Relaxed structures: P63/mmc TaS2(0001) on Pnma LaYO3(110)

6 cells of TaS2(0001) on 1 of LaYO3(110), with [1-100] along [001]; the film is strained by +4.7% and +2.0% in the plane and −0.9% along its normal. The learned potential PET-MAD placed the film on the substrate, for up to three pairs of terminations. DFT then relaxed up to 6 Å on each side of the interface, with the rest of the substrate held and the rest of the film rigid, and the same atoms of each slab alone.

The interface (16 La, 48 O, 24 S, 12 Ta and 16 Y atoms), relaxed in r2SCAN+rVV10:
116
Lattice="5.8676 0 0 0 10.437 0 0 0 44.8" pbc="T T F"
La 0.001 0.406 6.92
O 0.98 8.805 7.242
O 3.73 0.076 7.326
O 5.114 2.582 7.605
Y 3.115 2.029 8.297
Y 0.057 7.206 8.335
O 1.216 0.8 8.847
La 2.731 9.196 9.078
O 2.197 3.803 9.186
O 4.95 5.612 9.497
O 1.75 7.033 9.559
La 0.004 3.44 9.651
O 5.052 8.65 9.667
O 4.035 1.315 10.084
Y 2.986 5.399 10.549
Y 5.862 0.146 10.714
O 1.8 9.455 11.27
O 0.74 2.078 11.622
La 0.102 7.219 11.676
O 4.045 3.841 11.843
O 1.202 5.166 11.979
La 3.013 1.761 12.165
O 3.699 6.891 12.187
O 4.741 10.002 12.504
Y 0 3.62 13.12
Y 2.934 8.839 13.12
O 1.126 7.676 13.737
O 2.17 0.339 14.059
La 2.841 5.522 14.11
O 4.741 2.061 14.291
O 1.808 3.412 14.42
La 5.774 10.388 14.601
O 5.104 5.134 14.651
O 4.06 8.234 14.973
Y 2.934 1.853 15.59
Y 0 7.071 15.59
O 1.808 5.908 16.207
O 0.764 9.008 16.529
La 0.093 3.754 16.579
O 4.06 0.294 16.761
O 1.126 1.644 16.89
O 3.697 3.366 17.121
La 3.027 8.621 17.071
O 4.741 6.466 17.443
Y 0 0.085 18.06
Y 2.934 5.303 18.06
O 1.126 4.141 18.677
La 2.841 1.986 19.049
O 2.17 7.24 18.999
O 4.741 8.963 19.23
O 1.808 10.313 19.359
La 5.774 6.853 19.541
O 5.104 1.599 19.591
O 4.06 4.698 19.913
Y 0 3.536 20.53
Y 2.934 8.754 20.53
O 1.779 2.358 21.141
La 0.083 0.174 21.498
O 0.78 5.455 21.487
O 4.152 7.222 21.683
O 1.126 8.522 21.807
La 3.058 5.157 22.018
O 3.667 10.31 21.99
O 4.694 2.951 22.347
Y 2.925 1.786 22.918
Y 0.075 6.959 23.104
O 1.124 0.621 23.591
La 2.958 8.931 23.946
O 2.194 3.665 24.141
O 4.689 5.362 24.09
O 2.063 6.703 24.097
O 5.152 8.543 24.447
La 5.692 3.174 24.521
O 4.211 1.092 24.688
Y 3.056 5.236 25.397
Y 0.163 10.295 25.394
O 2.205 9.784 25.95
O 0.71 1.836 26.295
O 4.082 3.609 26.317
La 2.9 1.619 26.541
S 4.879 5.372 28.92
S 1.946 7.119 28.931
S 4.888 8.887 28.939
S 4.881 1.88 29.008
S 1.932 3.626 28.984
S 1.927 0.154 29.057
Ta 5.816 0.15 30.548
Ta 5.817 3.656 30.491
Ta 2.948 5.387 30.468
Ta 5.828 7.103 30.451
Ta 2.952 8.83 30.498
Ta 2.936 1.903 30.559
S 1.942 0.138 32.039
S 1.926 3.66 32.002
S 4.874 5.39 31.999
S 1.924 7.106 31.97
S 4.885 8.827 32.014
S 4.892 1.914 32.053
S 3.921 0.155 34.987
S 0.987 1.894 34.987
S 3.921 3.634 34.987
S 0.987 5.373 34.987
S 3.921 7.113 34.987
S 0.987 8.852 34.987
Ta 0.017 0.155 36.496
Ta 2.951 1.894 36.496
Ta 0.017 3.634 36.496
Ta 2.951 5.373 36.496
Ta 0.017 7.113 36.496
Ta 2.951 8.852 36.496
S 3.919 0.152 38.02
S 0.985 1.892 38.02
S 3.919 3.631 38.02
S 0.985 5.371 38.02
S 3.919 7.11 38.02
S 0.985 8.85 38.02

The strained slab of P63/mmc TaS2(0001) alone (24 S and 12 Ta atoms), relaxed in r2SCAN+rVV10:
36
Lattice="5.8676 0 0 0 10.437 0 0 0 22.4" pbc="T T F"
S 1.917 0.169 6.675
S 4.852 1.907 6.675
S 1.917 3.647 6.675
S 4.851 5.388 6.675
S 1.918 7.126 6.675
S 4.851 8.865 6.675
Ta 5.828 0.167 8.201
Ta 2.895 1.908 8.202
Ta 5.827 3.649 8.201
Ta 2.894 5.386 8.201
Ta 5.829 7.127 8.202
Ta 2.893 8.867 8.201
S 1.919 0.169 9.718
S 4.854 1.907 9.717
S 1.919 3.647 9.717
S 4.853 5.387 9.718
S 1.92 7.126 9.717
S 4.852 8.865 9.717
S 3.979 0.173 12.675
S 1.046 1.913 12.675
S 3.979 3.652 12.675
S 1.046 5.392 12.675
S 3.979 7.131 12.675
S 1.046 8.871 12.675
Ta 0.076 0.174 14.184
Ta 3.01 1.913 14.184
Ta 0.076 3.653 14.184
Ta 3.01 5.392 14.184
Ta 0.076 7.132 14.184
Ta 3.01 8.871 14.184
S 3.977 0.171 15.708
S 1.044 1.911 15.708
S 3.977 3.65 15.708
S 1.044 5.389 15.708
S 3.977 7.129 15.708
S 1.044 8.868 15.708
